Relaxed structures: V8Au

A uniaxial stress strained V8Au along [001]. Positive strain is tensile. The atoms and the rest of the lattice relaxed, so that the only stress is the imposed one.

V8Au (I4/mmm), relaxed in PBEsol (VASP):
{"group": "I4/mmm", "cell": {"a": 8.864, "c": 3.061}, "sites": [["Au", "2a", 0, 0, 0], ["V", "8h", 0.1744, 0.1744, 0.5], ["V", "8i", 0, 0.3351, 0]]}

V8Au (I4/mmm), -1% uniaxial strain along [001], relaxed in r2SCAN (VASP):
{"group": "I4/mmm", "cell": {"a": 8.959, "c": 3.06}, "sites": [["Au", "2a", 0, 0, 0], ["V", "8h", 0.1744, 0.1744, 0.5], ["V", "8i", 0, 0.3355, 0]]}

V8Au (I4/mmm), -1% uniaxial strain along [001], relaxed in PBEsol (VASP):
{"group": "I4/mmm", "cell": {"a": 8.894, "c": 3.03}, "sites": [["Au", "2a", 0, 0, 0], ["V", "8h", 0.1745, 0.1745, 0.5], ["V", "8i", 0, 0.3352, 0]]}

V8Au (I4/mmm), +1% uniaxial strain along [001], relaxed in r2SCAN (VASP):
{"group": "I4/mmm", "cell": {"a": 8.899, "c": 3.122}, "sites": [["Au", "2a", 0, 0, 0], ["V", "8h", 0.1742, 0.1742, 0.5], ["V", "8i", 0, 0.3352, 0]]}

V8Au (I4/mmm), +1% uniaxial strain along [001], relaxed in PBEsol (VASP):
{"group": "I4/mmm", "cell": {"a": 8.836, "c": 3.091}, "sites": [["Au", "2a", 0, 0, 0], ["V", "8h", 0.1743, 0.1743, 0.5], ["V", "8i", 0, 0.3349, 0]]}

V8Au (I4/mmm), +2% uniaxial strain along [001], relaxed in r2SCAN (VASP):
{"group": "I4/mmm", "cell": {"a": 8.87, "c": 3.153}, "sites": [["Au", "2a", 0, 0, 0], ["V", "8h", 0.174, 0.174, 0.5], ["V", "8i", 0, 0.335, 0]]}

V8Au (I4/mmm), +2% uniaxial strain along [001], relaxed in PBEsol (VASP):
{"group": "I4/mmm", "cell": {"a": 8.808, "c": 3.122}, "sites": [["Au", "2a", 0, 0, 0], ["V", "8h", 0.1741, 0.1741, 0.5], ["V", "8i", 0, 0.3348, 0]]}

V8Au (I4/mmm), +2% uniaxial strain along [001], other dimensions held, relaxed in r2SCAN (VASP):
{"group": "I4/mmm", "cell": {"a": 8.929, "c": 3.153}, "sites": [["Au", "2a", 0, 0, 0], ["V", "8h", 0.1743, 0.1743, 0.5], ["V", "8i", 0, 0.3352, 0]]}

V8Au (I4/mmm), +2% uniaxial strain along [001], other dimensions held, relaxed in PBEsol (VASP):
{"group": "I4/mmm", "cell": {"a": 8.865, "c": 3.122}, "sites": [["Au", "2a", 0, 0, 0], ["V", "8h", 0.1743, 0.1743, 0.5], ["V", "8i", 0, 0.335, 0]]}
